Relaxed structures: In0.4375Ga0.5625As/In0.625Al0.375P on In0.25Al0.75As(001)

Each layer is strained to the substrate's lattice, and an alloy is one quasirandom cell.

Bulk In0.625Al0.375P, strained in its (001) plane (In0.625Al0.375P), relaxed in r2SCAN+rVV10:
{"group": "Pm", "cell": {"a": 8.161, "b": 8.161, "c": 11.334, "beta": 90.0}, "sites": [["Al", "1a", 0.5035, 0, 0.5673], ["Al", "1a", 0.504, 0, 0.0576], ["Al", "1a", 0.9959, 0, 0.5665], ["Al", "1b", 0.5039, 0.5, 0.5681], ["Al", "2c", 0.7459, 0.2461, 0.808], ["In", "1a", 0.9961, 0, 0.0573], ["In", "1b", 0.504, 0.5, 0.0577], ["In", "1b", 0.9948, 0.5, 0.5674], ["In", "1b", 0.9961, 0.5, 0.0575], ["In", "2c", 0.2545, 0.2454, 0.808], ["In", "2c", 0.2548, 0.2455, 0.3169], ["In", "2c", 0.7457, 0.2454, 0.3179], ["P", "1a", 0.2497, 0, 0.6719], ["P", "1a", 0.2635, 0, 0.177], ["P", "1a", 0.7363, 0, 0.1818], ["P", "1a", 0.7495, 0, 0.6872], ["P", "1b", 0.25, 0.5, 0.1873], ["P", "1b", 0.2629, 0.5, 0.682], ["P", "1b", 0.7356, 0.5, 0.6972], ["P", "1b", 0.7502, 0.5, 0.1923], ["P", "2c", 0.5014, 0.2499, 0.456], ["P", "2c", 0.5128, 0.2364, 0.9349], ["P", "2c", 0.9878, 0.2501, 0.9245], ["P", "2c", 0.9992, 0.2363, 0.4458]]}

A superlattice of the two layers (7 Al, 24 As, 14 Ga, 27 In and 24 P atoms), relaxed in r2SCAN:
96
Lattice="8.1614 0 0 0 8.1614 0 0 0 34.7315" pbc="T T T"
Ga 4.084 4.096 0.841
In 8.148 8.145 0.813
In 8.149 4.093 0.852
Ga 4.085 8.144 0.876
As 6.009 4.077 2.343
As 2.143 4.162 2.292
As 2.115 8.078 2.312
As 6.039 0.005 2.365
Ga 6.064 2.056 3.75
Ga 2.089 6.106 3.744
Ga 6.074 6.108 3.729
In 2.081 2.051 3.798
As 8.155 6.039 5.056
As 8.037 2.134 5.181
As 4.089 6.122 5.183
As 4.195 2.036 5.31
Ga 4.112 4.117 6.612
Ga 8.114 4.127 6.595
Ga 4.123 8.121 6.62
In 8.121 8.128 6.622
As 2.041 4.085 7.925
As 2.151 0.002 8.02
As 6.103 4.187 8.05
As 6.009 8.058 8.145
In 2.113 2.069 9.58
In 6.066 2.065 9.586
In 2.1 6.098 9.578
Ga 6.064 6.099 9.578
As 8.056 6.128 10.952
As 0.009 2.029 11.076
As 4.191 6.096 11.162
As 4.09 2.054 11.288
Ga 4.125 4.115 12.626
In 8.121 4.12 12.582
Ga 4.123 8.118 12.6
In 8.12 8.116 12.617
As 2.129 4.195 14.01
As 2.15 8.041 14.03
As 6.036 4.082 14.145
As 6.009 8.157 14.164
In 2.095 2.047 15.475
Ga 6.059 2.05 15.539
Ga 2.101 6.106 15.511
Ga 6.068 6.108 15.538
As 0.013 6.124 16.82
As 8.079 2.032 16.894
As 4.073 6.03 16.982
As 4.155 2.128 17.057
Al 4.087 4.097 18.489
In 8.159 4.099 18.457
In 4.084 8.14 18.515
In 8.157 8.139 18.473
P 6.018 4.104 19.848
P 2.147 4.083 19.855
P 6.133 8.146 19.981
P 2.029 8.16 19.988
In 2.078 2.08 21.433
In 6.09 2.083 21.384
In 2.078 6.083 21.438
In 6.09 6.084 21.423
P 8.141 2.156 22.861
P 8.149 6.009 22.876
P 4.11 2.042 22.973
P 4.102 6.121 22.988
Al 4.119 0.004 24.247
In 8.116 0.005 24.237
Al 4.117 4.079 24.236
Al 8.125 4.079 24.229
P 2.038 4.079 25.405
P 2.146 0.002 25.527
P 6.121 4.081 25.588
P 6.007 0.001 25.707
In 2.074 2.082 26.948
Al 6.093 2.077 26.947
In 2.074 6.08 26.948
Al 6.093 6.085 26.949
P 8.062 2.045 28.269
P 8.061 6.117 28.274
P 4.188 2.163 28.366
P 4.189 6 28.371
In 4.118 0.004 29.724
In 8.123 0.003 29.77
Al 4.119 4.078 29.768
In 8.124 4.078 29.784
P 2.159 4.079 31.116
P 2.063 0.003 31.191
P 6 4.069 31.195
P 6.097 0.012 31.271
In 2.106 2.058 32.674
In 6.059 2.059 32.738
In 2.109 6.104 32.667
In 6.063 6.103 32.694
P 0.018 2.058 34.101
P 0.005 6.1 34.067
P 4.064 2.035 34.319
P 4.088 6.126 34.284
